Relaxed structures: La2S2Te

In La2S2Te, a fraction x of the Te atoms was replaced by Se. Every composition used one cell of 10 atoms with 2 of these sites, and the atoms and the lattice relaxed.

La2S2Te (Immm), relaxed in LDA (VASP):
{"group": "Immm", "cell": {"a": 4.431, "b": 5.402, "c": 14.221}, "sites": [["La", "4i", 0, 0, 0.1614], ["S", "4j", 0, 0.5, 0.2158], ["Te", "2b", 0, 0.5, 0.5]]}

La2S2Te (started in Immm), relaxed in SCAN+rVV10 (VASP):
{"group": "C2/m", "cell": {"a": 7.095, "b": 14.457, "c": 4.494, "beta": 129.25}, "sites": [["La", "4g", 0, 0.1618, 0], ["S", "4h", 0, 0.2852, 0.5], ["Te", "2c", 0, 0, 0.5]]}

La2S2Te (Immm), relaxed in r2SCAN+D4+SOC (our DFT code):
{"group": "Immm", "cell": {"a": 4.499, "b": 5.51, "c": 14.461}, "sites": [["La", "4i", 0, 0, 0.1618], ["S", "4j", 0, 0.5, 0.2146], ["Te", "2b", 0, 0.5, 0.5]]}

La2S2Te (Immm), relaxed in AM05 (SIESTA):
{"group": "Immm", "cell": {"a": 4.48, "b": 5.465, "c": 14.477}, "sites": [["La", "4i", 0, 0, 0.1609], ["S", "4j", 0, 0.5, 0.2173], ["Te", "2b", 0, 0.5, 0.5]]}

La4S4TeSe (C2/m), relaxed in LDA (VASP):
{"group": "C2/m", "cell": {"a": 6.949, "b": 13.888, "c": 6.951, "beta": 102.42}, "sites": [["La", "8j", 0.2402, 0.3414, 0.745], ["S", "4g", 0, 0.2837, 0], ["S", "4h", 0, 0.2086, 0.5], ["Se", "2d", 0, 0.5, 0.5], ["Te", "2a", 0, 0, 0]]}

La4S4TeSe (C2/m), relaxed in SCAN+rVV10 (VASP):
{"group": "C2/m", "cell": {"a": 7.069, "b": 14.051, "c": 7.074, "beta": 102.8}, "sites": [["La", "8j", 0.2401, 0.3407, 0.7452], ["S", "4g", 0, 0.2868, 0], ["S", "4h", 0, 0.2068, 0.5], ["Se", "2d", 0, 0.5, 0.5], ["Te", "2a", 0, 0, 0]]}

La4S4TeSe (C2/m), relaxed in AM05 (SIESTA):
{"group": "C2/m", "cell": {"a": 7.033, "b": 14.133, "c": 7.033, "beta": 102.49}, "sites": [["La", "8j", 0.2404, 0.3417, 0.7453], ["S", "4g", 0, 0.2827, 0], ["S", "4h", 0, 0.2101, 0.5], ["Se", "2d", 0, 0.5, 0.5], ["Te", "2a", 0, 0, 0]]}

La2S2Se (Immm), relaxed in LDA (VASP):
{"group": "Immm", "cell": {"a": 4.262, "b": 5.442, "c": 13.583}, "sites": [["La", "4i", 0, 0, 0.1558], ["S", "4j", 0, 0.5, 0.2086], ["Se", "2b", 0, 0.5, 0.5]]}

La2S2Se (started in Immm), relaxed in SCAN+rVV10 (VASP):
{"group": "C2/m", "cell": {"a": 7.02, "b": 13.759, "c": 4.318, "beta": 127.88}, "sites": [["La", "4g", 0, 0.1563, 0], ["S", "4h", 0, 0.2929, 0.5], ["Se", "2c", 0, 0, 0.5]]}

La2S2Se (Immm), relaxed in r2SCAN+D4+SOC (our DFT code):
{"group": "Immm", "cell": {"a": 4.326, "b": 5.555, "c": 13.774}, "sites": [["La", "4i", 0, 0, 0.1563], ["S", "4j", 0, 0.5, 0.207], ["Se", "2b", 0, 0.5, 0.5]]}

La2S2Se (Immm), relaxed in AM05 (SIESTA):
{"group": "Immm", "cell": {"a": 4.31, "b": 5.514, "c": 13.821}, "sites": [["La", "4i", 0, 0, 0.1558], ["S", "4j", 0, 0.5, 0.2098], ["Se", "2b", 0, 0.5, 0.5]]}
